Relaxed structures from a DFT study of these cases:
- (cyclopentadienyl)tris(dimethylamido)hafnium adsorbed on a full inhibitor layer of butyl(dimethylamino)dimethylsilane (bound by SiMe2(nBu)(NMe2) + H* → SiC6H15* + C2H7N; 2.1 per nm²) on amorphous SiO2 with 4.1 OH per nm²
- the reaction O-H* + HfCp(NMe2)3 → O-Hf(C5H5)(NMe2)2* + HNMe2 (HfCp(NMe2)3 = (cyclopentadienyl)tris(dimethylamido)hafnium) at a full inhibitor layer of butyl(dimethylamino)dimethylsilane (bound by SiMe2(nBu)(NMe2) + H* → SiC6H15* + C2H7N; 2.1 per nm²) on amorphous SiO2 with 4.1 OH per nm²
- the reaction O-[C6H15Si]* + HfCp(NMe2)3 → O-Hf(C5H5)(NMe2)2* + [C6H15Si]NMe2 (HfCp(NMe2)3 = (cyclopentadienyl)tris(dimethylamido)hafnium) at a full inhibitor layer of butyl(dimethylamino)dimethylsilane (bound by SiMe2(nBu)(NMe2) + H* → SiC6H15* + C2H7N; 2.1 per nm²) on amorphous SiO2 with 4.1 OH per nm²
- (cyclopentadienyl)tris(dimethylamido)hafnium adsorbed on a full inhibitor layer of butyl(dimethylamino)dimethylsilane (bound by SiMe2(nBu)(NMe2) + H* → SiC6H15* + C2H7N; 2.1 per nm²), less one molecule per cell, on amorphous SiO2 with 4.1 OH per nm²
- the reaction O-H* + HfCp(NMe2)3 → O-Hf(C5H5)(NMe2)2* + HNMe2 (HfCp(NMe2)3 = (cyclopentadienyl)tris(dimethylamido)hafnium) at a full inhibitor layer of butyl(dimethylamino)dimethylsilane (bound by SiMe2(nBu)(NMe2) + H* → SiC6H15* + C2H7N; 2.1 per nm²), less one molecule per cell, on amorphous SiO2 with 4.1 OH per nm²
- the reaction O-[C6H15Si]* + HfCp(NMe2)3 → O-Hf(C5H5)(NMe2)2* + [C6H15Si]NMe2 (HfCp(NMe2)3 = (cyclopentadienyl)tris(dimethylamido)hafnium) at a full inhibitor layer of butyl(dimethylamino)dimethylsilane (bound by SiMe2(nBu)(NMe2) + H* → SiC6H15* + C2H7N; 2.1 per nm²), less one molecule per cell, on amorphous SiO2 with 4.1 OH per nm²

They can include metastable forms and reference structures, such as a clean host or a free molecule. Learned potentials proposed many of the starting structures, and made any amorphous part.

A slab (C21H56HfN2O60Si31), relaxed in r2SCAN+rVV10 with the first 34 atoms held:
171
Lattice="12.0481 0 0 -0.1842 12.0409 0 0 0 32.5" pbc="T T F"
H 6.495 8.504 6
H 1.397 2.37 6.221
H 5.891 4.253 6.189
H 11.44 11.547 6.236
O 0.269 11.591 6.618
O 0.771 2.226 6.933
O 8.161 3.645 7.092
H 10.633 4.226 7.212
Si 6.606 3.958 7.436
Si 6.571 8.685 7.449
Si 0.771 0.764 7.654
O 7.192 10.182 7.744
H 2.94 4.14 7.884
Si 9.444 3.98 8.027
O 5.941 2.668 8.148
O 7.549 7.546 8.092
O 5.076 8.57 8.086
O 2.237 0.405 8.21
O 6.488 5.182 8.481
O 9.145 0.083 8.704
O 11.695 0.874 8.784
O 9.067 5.368 8.81
O 3.884 10.753 8.875
O 9.703 2.679 8.951
Si 7.654 6.183 8.968
Si 7.948 10.878 9.001
Si 3.326 0.06 9.347
Si 10.2 1.178 9.301
Si 4.285 9.267 9.312
O 8.806 9.659 9.647
O 2.968 8.441 9.835
O 6.863 11.426 10.101
O 5.329 9.28 10.562
O 2.308 11.819 10.685
Si 3.02 4.303 9.336
O 3.008 5.897 9.49
O 4.475 1.165 9.665
Si 5.372 2.516 9.671
O 4.392 3.749 9.99
O 1.811 3.606 10.164
O 7.31 6.463 10.518
Si 2.839 7.031 10.599
O 6.558 2.636 10.796
O 10.351 1.083 10.9
Si 9.193 9.477 11.213
O 1.405 6.796 11.327
O 10.68 10.017 11.432
O 11.752 3.251 11.568
O 4.123 7.051 11.604
Si 1.321 3.321 11.684
O 9.013 7.967 11.736
Si 7.102 11.493 11.707
Si 10.498 2.313 11.941
O 9.085 3.161 11.862
Si 4.971 8.413 11.925
O 7.992 0.857 12.002
Si 7.622 2.42 12.005
Si 7.667 7.086 11.959
Si 2.01 0.309 12.129
O 8.159 10.347 12.107
O 2.002 1.94 12.221
O 0.305 11.873 12.298
O 6.411 7.971 12.515
O 1.696 4.578 12.667
Si 11.456 10.61 12.715
O 5.867 11.381 12.743
Si 1.158 6.116 12.792
O 4.005 9.29 12.871
O 7.966 5.943 13.038
O 0.377 9.394 13.159
O 2.726 11.63 13.265
O 10.78 1.782 13.43
O 11.701 6.11 13.411
O 7.117 2.737 13.508
H 5.052 5.315 13.559
H 9.363 3.893 13.785
O 1.928 7.174 13.777
O 10.386 11.18 13.807
Si 3.368 10.309 13.963
Si 1.144 8.524 14.29
H 7.913 10.261 14.358
Si 5.944 11.334 14.404
Si 10.327 0.628 14.476
H 4.992 3.895 14.609
O 9.246 4.308 14.648
C 4.793 4.967 14.562
Si 8.509 5.763 14.559
H 3.716 5.112 14.687
O 8.764 0.931 14.752
Si 7.424 1.85 14.87
Si 11.247 6.59 14.936
O 9.652 6.879 14.891
H 5.548 8.16 14.937
O 2.28 9.511 14.871
O 7.116 10.339 14.891
O 6.221 0.786 14.996
O 4.537 10.776 14.95
O -0.023 8.003 15.279
O 7.341 5.838 15.64
H 1.32 3.649 15.685
O 11.195 0.707 15.81
Si 5.69 5.905 15.894
C 5.222 7.699 15.869
H 4.141 7.835 15.95
O 11.656 5.536 16.061
O 7.396 2.763 16.193
H 8.019 3.499 16.181
H 1.595 2.036 16.334
H 2.915 3.22 16.333
H 10.211 9.726 16.387
C 1.832 3.098 16.477
H 5.695 8.261 16.677
H 0.983 10.466 16.697
H 1.68 0.062 16.977
H 8.915 10.777 16.97
H 2.189 7.459 17.139
C 9.94 10.446 17.163
Si 11.123 11.887 17.24
C 0.846 11.314 17.377
H 5.908 4.203 17.628
H 4.309 4.902 17.635
C 5.375 5.159 17.573
H 9.288 5.681 17.594
N 1.414 3.565 17.793
H 11.757 8.281 17.757
Hf 0.157 5.154 17.919
C 1.633 7.19 18.026
H 2.959 9.754 17.958
H 9.93 9.917 18.121
H 8.435 4.384 18.442
C 0.325 7.633 18.36
H 9.804 1.35 18.469
H 11.471 1.904 18.549
C 9.243 5.127 18.537
H 3.424 11.355 18.483
C 10.837 1.015 18.593
H 6.776 6.469 18.583
H 3.24 3.058 18.737
C 5.769 6.063 18.745
H 1.977 1.823 18.845
C 2.155 2.908 18.846
N 10.508 4.499 18.844
H 5.105 6.935 18.779
C 2.808 10.49 18.756
C 1.341 10.911 18.768
H 3.033 5.834 19.102
C 2.081 6.34 19.061
H 0.737 10.085 19.159
H 8.93 5.837 19.322
H 1.211 11.74 19.474
H 10.933 0.561 19.581
C -0.033 7.048 19.591
H 1.861 3.287 19.828
C 1.048 6.237 20.021
H 6.452 4.528 20.08
C 5.74 5.361 20.097
H 11.072 7.169 20.104
H 4.333 9.648 20.056
C 3.272 9.907 20.083
H 9.718 3.115 20.231
C 10.486 3.897 20.156
H 4.754 4.906 20.25
H 2.712 9 20.323
H 11.444 3.426 20.39
H 10.274 4.643 20.942
H 1.077 5.65 20.927
H 3.124 10.617 20.901
H 7.052 6.744 21.126
C 6.06 6.301 21.25
H 5.338 7.12 21.295
H 6.042 5.787 22.211

A molecule (C8H21NSi), relaxed in r2SCAN+rVV10:
31
C8H21NSi
Si -0.953 0.691 -0.881
C -2.38 0.38 -2.049
H -2.948 -0.513 -1.782
H -3.073 1.224 -2.055
H -2.015 0.236 -3.069
C -0.072 2.264 -1.373
H 0.835 2.442 -0.792
H -0.72 3.136 -1.262
H 0.221 2.202 -2.424
C 3.365 -1.903 1.058
C 2.263 -1.956 0.009
C 1.354 -0.732 0.042
C 0.225 -0.773 -0.99
H 2.943 -1.836 2.063
H 4.003 -1.028 0.911
H 4.001 -2.789 1.022
H 1.653 -2.854 0.155
H 2.703 -2.047 -0.99
H 1.964 0.167 -0.106
H 0.926 -0.638 1.048
H 0.643 -0.84 -2.003
H -0.357 -1.694 -0.853
C -2.243 -0.236 1.354
N -1.559 0.878 0.732
C -0.98 1.773 1.71
H -1.568 -0.856 1.967
H -3.046 0.119 2.012
H -2.696 -0.883 0.601
H -0.494 2.617 1.222
H -1.76 2.173 2.37
H -0.235 1.276 2.351

A slab (C23H63HfN3O60Si31), relaxed in r2SCAN+rVV10 with the first 34 atoms held:
181
Lattice="12.0481 0 0 -0.1842 12.0409 0 0 0 30" pbc="T T F"
H 6.495 8.504 6
H 1.397 2.37 6.221
H 5.891 4.253 6.189
H 11.44 11.547 6.236
O 0.269 11.591 6.618
O 0.771 2.226 6.933
O 8.161 3.645 7.092
H 10.633 4.226 7.212
Si 6.606 3.958 7.436
Si 6.571 8.685 7.449
Si 0.771 0.764 7.654
O 7.192 10.182 7.744
H 2.94 4.14 7.884
Si 9.444 3.98 8.027
O 5.941 2.668 8.148
O 7.549 7.546 8.092
O 5.076 8.57 8.086
O 2.237 0.405 8.21
O 6.488 5.182 8.481
O 9.145 0.083 8.704
O 11.695 0.874 8.784
O 9.067 5.368 8.81
O 3.884 10.753 8.875
O 9.703 2.679 8.951
Si 7.654 6.183 8.968
Si 7.948 10.878 9.001
Si 3.326 0.06 9.346
Si 10.2 1.178 9.301
Si 4.285 9.267 9.312
O 8.806 9.659 9.647
O 2.968 8.441 9.835
O 6.863 11.426 10.101
O 5.329 9.28 10.562
O 2.308 11.819 10.685
Si 3.021 4.301 9.335
O 3.014 5.895 9.479
O 4.474 1.164 9.662
Si 5.369 2.513 9.666
O 4.393 3.748 9.992
O 1.814 3.602 10.163
O 7.315 6.458 10.522
Si 2.848 7.028 10.59
O 6.56 2.623 10.783
O 10.344 1.077 10.899
Si 9.186 9.476 11.219
O 1.414 6.797 11.314
O 10.665 10.02 11.477
O 11.751 3.253 11.558
O 4.134 7.042 11.592
Si 1.321 3.32 11.684
O 9.006 7.966 11.744
Si 7.091 11.495 11.705
O 9.079 3.159 11.839
Si 10.496 2.316 11.927
Si 4.971 8.409 11.925
O 7.978 0.856 12.038
Si 7.614 2.423 12
Si 7.663 7.081 11.968
Si 2.002 0.295 12.133
O 8.145 10.347 12.107
O 1.988 1.929 12.219
O 0.3 11.855 12.323
O 6.408 7.97 12.52
O 1.703 4.581 12.659
O 5.835 11.376 12.71
Si 1.17 6.125 12.781
Si 11.43 10.616 12.77
O 3.998 9.265 12.883
O 7.95 5.947 13.061
O 0.315 9.393 13.258
O 2.725 11.607 13.255
O 10.763 1.792 13.416
O 11.705 6.129 13.373
O 7.095 2.783 13.487
H 9.368 3.873 13.623
H 4.958 5.67 13.773
O 1.928 7.188 13.768
O 10.354 11.218 13.845
Si 3.364 10.293 13.969
Si 1.139 8.513 14.345
H 7.917 10.284 14.276
Si 5.939 11.348 14.369
Si 10.3 0.669 14.491
O 9.322 4.235 14.517
Si 8.562 5.673 14.541
H 3.449 2.162 14.575
H 4.887 4.144 14.66
C 4.749 5.223 14.748
O 8.765 1.04 14.828
O 7.145 10.39 14.841
O 6.216 0.804 14.939
Si 7.384 1.913 14.864
Si 11.277 6.542 14.919
O 9.679 6.801 14.906
O 2.282 9.51 14.899
O 4.549 10.769 14.937
H 3.695 5.411 14.967
H 5.91 8.261 15.223
H 1.075 2.502 15.322
O 0.012 7.925 15.346
C 3.165 2.055 15.623
H 2.048 3.899 15.709
O 7.43 5.611 15.671
O 11.235 0.673 15.805
H 3.024 0.99 15.823
O 11.73 5.405 15.944
C 1.904 2.841 15.954
H 7.538 3.739 16.134
Si 5.833 5.946 16.073
H 9.779 9.836 16.118
H 4.01 2.389 16.231
O 7.252 2.815 16.182
C 5.641 7.784 16.166
H 11.263 1.458 16.36
H 4.606 8.055 16.397
H 6.281 8.219 16.938
H 9.647 8.31 16.989
H 8.275 9.431 16.967
C 9.361 9.37 17.024
H 2.49 5.778 17.163
C 1.53 2.695 17.426
H 11.402 2.985 17.355
H 5.564 10.504 17.389
H 11.697 10.644 17.394
Si 0.101 5.242 17.546
H 6.644 11.893 17.542
H 9.059 1.395 17.613
H 1.461 1.624 17.661
H 5.298 4.116 17.658
H 1.596 7.213 17.688
C 5.572 5.172 17.753
C 1.709 6.136 17.84
C 0.242 3.406 17.853
H 2.361 3.075 18.034
C 6.017 11.2 18.108
H 4.709 5.676 18.208
H 11.727 9.048 18.16
N 9.85 10.015 18.226
C 11.298 10.059 18.237
H 7.596 4.666 18.31
H 9.839 5.402 18.403
H 10.605 6.992 18.419
C 10.778 5.928 18.598
H 7.182 6.335 18.645
H 5.195 11.782 18.557
C 9.17 1.283 18.682
C 6.788 5.31 18.678
H 11.334 0.803 18.932
H 0.058 3.23 18.919
H 2.061 5.979 18.863
H 5.523 8.795 19.108
N 6.791 10.488 19.107
H 11.674 10.497 19.167
C 10.365 0.969 19.378
H 7.097 1.611 19.409
C 8.131 1.394 19.631
Hf 8.709 10.967 19.615
H 11.004 5.806 19.661
C 5.962 9.524 19.806
C 6.498 4.945 20.128
H 6.071 3.936 20.166
H 5.121 10.011 20.326
H 5.726 5.62 20.517
H 10.52 8.55 20.463
H 6.55 8.973 20.541
H 8.495 4.298 20.662
C 10.062 0.896 20.757
C 8.679 1.151 20.913
C 7.744 5.017 21
H 8.191 6.014 20.951
N 9.054 9.816 21.261
C 10.053 8.782 21.42
H 10.757 0.667 21.551
H 8.138 1.169 21.847
H 9.609 7.855 21.812
H 7.521 4.799 22.046
H 10.843 9.081 22.129
H 7.605 10.845 22.388
C 8.398 10.103 22.518
H 7.929 9.199 22.935
H 9.098 10.486 23.279

A slab (C23H63HfN3O60Si31), relaxed in r2SCAN+rVV10 with the first 34 atoms held:
181
Lattice="12.0481 0 0 -0.1842 12.0409 0 0 0 30" pbc="T T F"
H 6.495 8.504 6
H 1.397 2.37 6.221
H 5.891 4.253 6.189
H 11.44 11.547 6.236
O 0.269 11.591 6.618
O 0.771 2.226 6.933
O 8.161 3.645 7.092
H 10.633 4.226 7.212
Si 6.606 3.958 7.436
Si 6.571 8.685 7.449
Si 0.771 0.764 7.654
O 7.192 10.182 7.744
H 2.94 4.14 7.884
Si 9.444 3.98 8.027
O 5.941 2.668 8.148
O 7.549 7.546 8.092
O 5.076 8.57 8.086
O 2.237 0.405 8.21
O 6.488 5.182 8.481
O 9.145 0.083 8.704
O 11.695 0.874 8.784
O 9.067 5.368 8.81
O 3.884 10.753 8.875
O 9.703 2.679 8.951
Si 7.654 6.183 8.968
Si 7.948 10.878 9.001
Si 3.326 0.06 9.346
Si 10.2 1.178 9.301
Si 4.285 9.267 9.312
O 8.806 9.659 9.647
O 2.968 8.441 9.835
O 6.863 11.426 10.101
O 5.329 9.28 10.562
O 2.308 11.819 10.685
Si 3.025 4.3 9.332
O 3.04 5.896 9.462
O 4.477 1.16 9.662
Si 5.371 2.51 9.667
O 4.391 3.741 9.994
O 1.81 3.617 10.161
O 7.311 6.459 10.522
Si 2.855 7.021 10.576
O 6.561 2.621 10.784
O 10.337 1.078 10.9
Si 9.185 9.475 11.22
O 1.411 6.78 11.272
O 11.739 3.248 11.541
O 10.659 10.028 11.484
O 4.131 7.038 11.592
Si 1.306 3.318 11.674
O 9.003 7.963 11.743
Si 7.09 11.488 11.707
Si 10.49 2.31 11.939
O 9.069 3.153 11.864
Si 4.964 8.407 11.918
O 7.977 0.848 12.03
Si 7.605 2.411 12.008
Si 7.65 7.091 11.965
Si 2.001 0.299 12.132
O 8.14 10.337 12.11
O 1.985 1.933 12.209
O 0.302 11.856 12.32
O 6.403 7.989 12.516
O 1.674 4.579 12.658
Si 1.148 6.125 12.739
O 5.845 11.365 12.731
Si 11.418 10.632 12.778
O 3.985 9.276 12.856
O 7.906 5.966 13.077
O 11.671 6.173 13.301
O 0.303 9.4 13.257
O 2.726 11.616 13.264
O 10.782 1.8 13.425
O 7.063 2.748 13.493
H 9.321 3.905 13.629
O 1.914 7.177 13.729
O 10.359 11.238 13.859
Si 3.364 10.289 13.956
Si 1.136 8.5 14.314
H 7.89 10.225 14.255
Si 5.946 11.313 14.388
Si 10.328 0.701 14.533
O 9.263 4.268 14.523
Si 8.538 5.719 14.548
H 3.247 2.892 14.702
O 8.759 1.023 14.805
Si 7.382 1.887 14.87
Si 11.253 6.553 14.853
O 9.661 6.858 14.873
H 5.165 7.729 14.94
O 2.287 9.484 14.873
O 7.138 10.323 14.851
O 4.548 10.732 14.945
O 6.231 0.757 14.987
H 4.522 6.079 14.997
H 2.724 1.315 15.288
O 0.019 7.906 15.329
C 3.032 2.313 15.605
C 4.871 6.915 15.608
O 7.446 5.682 15.722
O 11.236 0.855 15.829
O 11.672 5.356 15.818
H 1.011 3 15.897
H 2.348 5.042 15.958
H 7.436 3.762 16.07
H 3.968 2.21 16.162
O 7.25 2.818 16.173
H 4.026 7.27 16.204
C 1.959 2.989 16.446
H 1.141 10.937 16.443
H 9.326 10.674 16.488
H 11.01 0.429 16.732
Si 6.309 6.446 16.685
H 7.422 8.654 16.677
C 2.352 4.405 16.85
H 10.86 9.934 16.98
H 9.936 3.394 17.078
H 3.385 4.393 17.209
H 2.587 11.544 17.283
H 1.772 2.398 17.351
H 5.533 4.272 17.45
C 7.066 7.963 17.445
C 9.966 10.443 17.351
C 1.509 11.353 17.387
H 1.21 0.293 17.503
Si 11.689 5.079 17.454
H 8.775 0.73 17.568
H 1.607 8.642 17.568
H 11.377 2.624 17.735
C 10.751 3.514 17.797
C 1.449 5.031 17.925
H 9.768 6.554 17.937
C 5.872 5.172 17.976
H 6.311 8.495 18.033
H 9.401 9.734 17.972
H 1.777 6.059 18.128
H 11.278 7.464 18.053
H 7.897 7.723 18.11
N 10.328 11.66 18.08
C 10.805 6.504 18.278
H 3.01 9.381 18.347
H 7.927 4.578 18.36
C 1.926 9.227 18.443
C 9.305 0.352 18.452
N 1.226 10.483 18.525
H 5.009 5.524 18.555
H 10.314 3.557 18.798
H 1.564 4.488 18.87
C 7.012 4.791 18.927
H 8.413 11.765 19.016
H 9.553 1.221 19.066
H 6.526 2.714 19.112
H 1.743 8.627 19.336
H 2.758 0.854 19.386
H 10.783 6.373 19.364
Hf 11.859 11.473 19.538
H 2.417 2.575 19.605
H 7.251 5.638 19.581
C 6.681 3.569 19.779
N 0.779 1.281 19.969
C 2.2 1.57 19.993
H 11.56 8.368 20.185
H 8.727 3.095 20.307
H 5.727 3.737 20.292
H 9.281 9.768 20.263
H 0.159 3.261 20.366
C 11.403 9.287 20.725
H 11.027 2.02 20.778
C 0.05 2.243 20.766
C 7.764 3.248 20.8
C 10.203 10.027 20.761
H 2.603 1.528 21.018
H 7.532 2.344 21.367
H 7.888 4.067 21.513
C 0.322 9.982 21.494
H 1.347 9.68 21.647
C 10.425 11.182 21.552
H 0.399 2.266 21.812
H 9.698 11.954 21.764
C 11.762 11.146 22.015
H 0.193 11.892 22.631

A slab (C23H63HfN3O60Si31), relaxed in r2SCAN+rVV10 with the first 34 atoms held:
181
Lattice="12.0481 0 0 -0.1842 12.0409 0 0 0 30" pbc="T T F"
H 6.495 8.504 6
H 1.397 2.37 6.221
H 5.891 4.253 6.189
H 11.44 11.547 6.236
O 0.269 11.591 6.618
O 0.771 2.226 6.933
O 8.161 3.645 7.092
H 10.633 4.226 7.212
Si 6.606 3.958 7.436
Si 6.571 8.685 7.449
Si 0.771 0.764 7.654
O 7.192 10.182 7.744
H 2.94 4.14 7.884
Si 9.444 3.98 8.027
O 5.941 2.668 8.148
O 7.549 7.546 8.092
O 5.076 8.57 8.086
O 2.237 0.405 8.21
O 6.488 5.182 8.481
O 9.145 0.083 8.704
O 11.695 0.874 8.784
O 9.067 5.368 8.81
O 3.884 10.753 8.875
O 9.703 2.679 8.951
Si 7.654 6.183 8.968
Si 7.948 10.878 9.001
Si 3.326 0.06 9.346
Si 10.2 1.178 9.301
Si 4.285 9.267 9.312
O 8.806 9.659 9.647
O 2.968 8.441 9.835
O 6.863 11.426 10.101
O 5.329 9.28 10.562
O 2.308 11.819 10.685
Si 3.029 4.298 9.332
O 3.046 5.894 9.465
O 4.478 1.159 9.662
Si 5.374 2.508 9.669
O 4.393 3.739 9.994
O 1.812 3.613 10.156
O 7.308 6.459 10.521
Si 2.856 7.021 10.575
O 6.56 2.614 10.79
O 10.342 1.079 10.9
Si 9.187 9.47 11.217
O 1.407 6.78 11.264
O 11.738 3.255 11.539
O 10.665 10.019 11.473
O 4.127 7.042 11.597
Si 1.306 3.319 11.67
O 9.004 7.96 11.738
Si 7.095 11.485 11.708
Si 10.493 2.312 11.938
O 9.07 3.152 11.862
Si 4.963 8.41 11.92
O 7.985 0.843 12.032
Si 7.608 2.405 12.012
Si 7.649 7.091 11.963
Si 2.001 0.298 12.132
O 8.143 10.332 12.107
O 1.976 1.931 12.209
O 0.308 11.838 12.325
O 6.403 7.989 12.514
O 1.684 4.582 12.647
Si 1.156 6.127 12.733
O 5.853 11.364 12.736
Si 11.414 10.62 12.774
O 3.985 9.283 12.859
O 7.912 5.968 13.072
O 11.685 6.161 13.308
O 0.275 9.38 13.277
O 2.732 11.629 13.269
O 10.789 1.798 13.421
O 7.076 2.736 13.502
H 9.316 3.905 13.62
O 1.926 7.189 13.711
O 10.34 11.232 13.835
Si 3.364 10.297 13.958
Si 1.137 8.494 14.32
H 7.897 10.216 14.268
H 3.455 3.413 14.389
Si 5.954 11.309 14.393
Si 10.345 0.691 14.523
O 9.268 4.269 14.514
Si 8.55 5.722 14.541
O 8.785 1.024 14.827
Si 7.404 1.883 14.883
Si 11.262 6.531 14.861
O 9.675 6.86 14.865
O 2.275 9.499 14.872
O 7.135 10.303 14.854
O 4.549 10.74 14.947
O 6.258 0.747 15
H 4.613 6.38 14.983
H 5.394 7.972 15.03
H 3.421 1.801 15.105
C 3.517 2.864 15.333
O 0.05 7.866 15.348
C 5.013 7.151 15.644
H 4.517 3.02 15.746
H 2.298 5.383 15.673
O 7.457 5.694 15.713
O 11.296 0.813 15.793
O 11.642 5.32 15.823
H 1.452 3.09 15.906
H 7.446 3.765 16.066
O 7.267 2.821 16.18
H 4.186 7.545 16.24
C 2.443 3.336 16.305
H 9.788 10.445 16.316
H 1.783 11.548 16.338
C 2.538 4.83 16.588
H 11.179 0.299 16.667
Si 6.404 6.532 16.707
H 7.6 8.692 16.711
H 3.577 5.075 16.815
H 11.282 9.717 16.922
C 10.356 10.21 17.228
H 11.728 2.587 17.273
H 2.537 2.791 17.252
H 2.889 9.467 17.296
C 1.908 11.953 17.348
H 3.064 0.423 17.396
Si 11.859 5.059 17.445
H 8.984 0.32 17.549
H 1.318 0.682 17.473
H 10.153 3.312 17.534
H 5.514 4.394 17.499
C 7.288 7.976 17.473
C 1.643 5.323 17.734
C 11.208 3.369 17.824
H 9.748 9.488 17.788
H 1.792 6.404 17.867
C 5.936 5.271 18.004
H 11.07 7.34 18.038
H 8.166 7.668 18.044
N 10.646 11.414 18.003
H 7.978 4.571 18.215
H 9.78 6.14 18.192
H 6.613 8.503 18.155
C 2.883 9.964 18.273
C 9.584 0.014 18.418
C 10.843 6.323 18.368
H 3.858 10.461 18.382
N 1.802 10.917 18.371
H 5.137 5.664 18.644
H 1.954 4.86 18.677
H 11.28 3.14 18.888
C 7.126 4.822 18.86
H 9.794 0.916 18.997
H 2.8 9.203 19.048
H 8.77 11.385 19.024
H 6.5 2.789 19.08
H 2.454 1.543 19.44
H 11.011 6.271 19.447
H 7.465 5.65 19.494
Hf 0.149 11.303 19.451
H 0.712 8.166 19.575
C 6.825 3.608 19.73
H 1.503 2.984 19.828
H 10.182 8.859 19.813
H 8.874 2.935 19.889
C 1.735 1.958 20.147
N 0.537 1.147 20.218
C 0.314 8.906 20.252
H 5.983 3.836 20.392
C 11.006 9.277 20.369
C 8.034 3.171 20.547
H 11.387 2.724 20.963
H 2.232 2.029 21.127
H 7.82 2.286 21.148
C 11.674 1.69 21.204
H 8.361 3.965 21.224
C 1.064 9.698 21.158
H 10.749 1.11 21.26
H 2.134 9.665 21.296
C 10.916 10.299 21.347
H 10.008 10.792 21.66
C 0.169 10.548 21.844
H 0.074 1.711 22.21
H 0.434 11.28 22.591

A slab (C12H40O60Si31), relaxed in r2SCAN+rVV10 with the first 34 atoms held:
143
Lattice="12.0481 0 0 -0.1842 12.0409 0 0 0 30" pbc="T T F"
H 6.495 8.504 6
H 1.397 2.37 6.221
H 5.891 4.253 6.189
H 11.44 11.547 6.235
O 0.269 11.591 6.618
O 0.771 2.226 6.933
O 8.161 3.645 7.092
H 10.633 4.226 7.212
Si 6.606 3.958 7.436
Si 6.571 8.685 7.449
Si 0.771 0.764 7.654
O 7.192 10.182 7.744
H 2.94 4.14 7.884
Si 9.444 3.98 8.027
O 5.941 2.668 8.148
O 7.549 7.546 8.092
O 5.076 8.57 8.086
O 2.237 0.405 8.21
O 6.488 5.182 8.481
O 9.145 0.083 8.704
O 11.695 0.874 8.784
O 9.067 5.368 8.81
O 3.884 10.753 8.875
O 9.703 2.679 8.951
Si 7.654 6.183 8.968
Si 7.948 10.878 9.001
Si 3.326 0.06 9.346
Si 10.2 1.178 9.301
Si 4.285 9.267 9.312
O 8.806 9.659 9.647
O 2.968 8.441 9.835
O 6.863 11.426 10.101
O 5.329 9.28 10.562
O 2.308 11.819 10.685
Si 3.022 4.299 9.333
O 3.021 5.894 9.477
O 4.475 1.162 9.662
Si 5.369 2.512 9.666
O 4.391 3.745 9.992
O 1.811 3.598 10.154
O 7.314 6.456 10.523
Si 2.849 7.026 10.586
O 6.56 2.621 10.781
O 10.346 1.081 10.899
Si 9.19 9.476 11.218
O 1.407 6.791 11.297
O 10.669 10.019 11.485
O 11.742 3.263 11.551
O 4.128 7.044 11.597
Si 1.313 3.318 11.673
O 9.008 7.966 11.737
Si 7.095 11.493 11.706
O 9.071 3.159 11.848
Si 10.493 2.32 11.927
Si 4.966 8.411 11.924
O 7.982 0.854 12.032
Si 7.607 2.417 12.002
Si 7.659 7.09 11.965
Si 2.005 0.292 12.136
O 8.151 10.346 12.107
O 1.97 1.925 12.213
O 0.315 11.824 12.34
O 6.409 7.983 12.513
O 1.708 4.579 12.645
O 5.851 11.369 12.728
Si 1.177 6.124 12.767
Si 11.425 10.603 12.789
O 3.993 9.28 12.87
O 7.949 5.97 13.071
O 0.272 9.361 13.3
O 2.743 11.626 13.266
O 10.775 1.789 13.409
O 11.722 6.118 13.382
O 7.073 2.767 13.486
H 9.332 3.9 13.595
O 1.945 7.192 13.738
O 10.354 11.222 13.858
Si 3.371 10.298 13.969
H 3.58 3.547 14.242
H 7.905 10.238 14.266
Si 1.151 8.495 14.354
Si 5.955 11.326 14.387
Si 10.301 0.679 14.492
O 9.313 4.256 14.493
Si 8.585 5.706 14.539
O 8.767 1.057 14.818
H 3.523 1.882 14.83
Si 7.382 1.915 14.87
Si 11.295 6.516 14.928
O 9.706 6.834 14.899
O 2.282 9.513 14.889
O 7.145 10.337 14.85
O 4.558 10.751 14.947
O 6.244 0.774 14.973
C 3.618 2.924 15.139
H 4.667 6.529 15.093
H 5.518 8.085 15.092
O 0.075 7.861 15.388
H 4.606 3.043 15.589
H 1.544 3.134 15.699
H 2.397 5.418 15.658
O 7.47 5.661 15.692
C 5.132 7.286 15.729
O 11.223 0.705 15.813
O 11.662 5.331 15.934
H 7.38 3.809 16.046
C 2.534 3.328 16.13
O 7.262 2.854 16.164
H 11.11 1.435 16.43
H 4.353 7.72 16.361
C 2.654 4.796 16.522
H 7.88 8.668 16.617
H 3.705 5.01 16.732
Si 6.539 6.599 16.729
H 2.612 2.702 17.027
C 7.584 7.976 17.407
H 0.09 2.575 17.519
H 10.435 3.146 17.457
Si -0.034 5.039 17.527
H 5.568 4.525 17.584
C 1.813 5.225 17.731
C 11.424 3.307 17.9
H 8.486 7.608 17.898
H 2.015 6.28 17.957
C 6.042 5.391 18.062
H 7.013 8.55 18.142
H 8.041 4.574 18.245
H 11.275 7.284 18.279
H 2.13 4.665 18.621
H 10.018 6.069 18.565
C 11.094 6.254 18.595
H 5.276 5.834 18.709
C 7.225 4.9 18.904
H 11.335 3.143 18.976
H 6.458 2.926 19.219
H 7.629 5.727 19.499
H 11.411 6.166 19.638
C 6.868 3.74 19.826
H 8.856 2.894 19.949
H 6.07 4.055 20.506
C 8.066 3.24 20.621
H 8.485 4.035 21.243
H 7.801 2.409 21.276
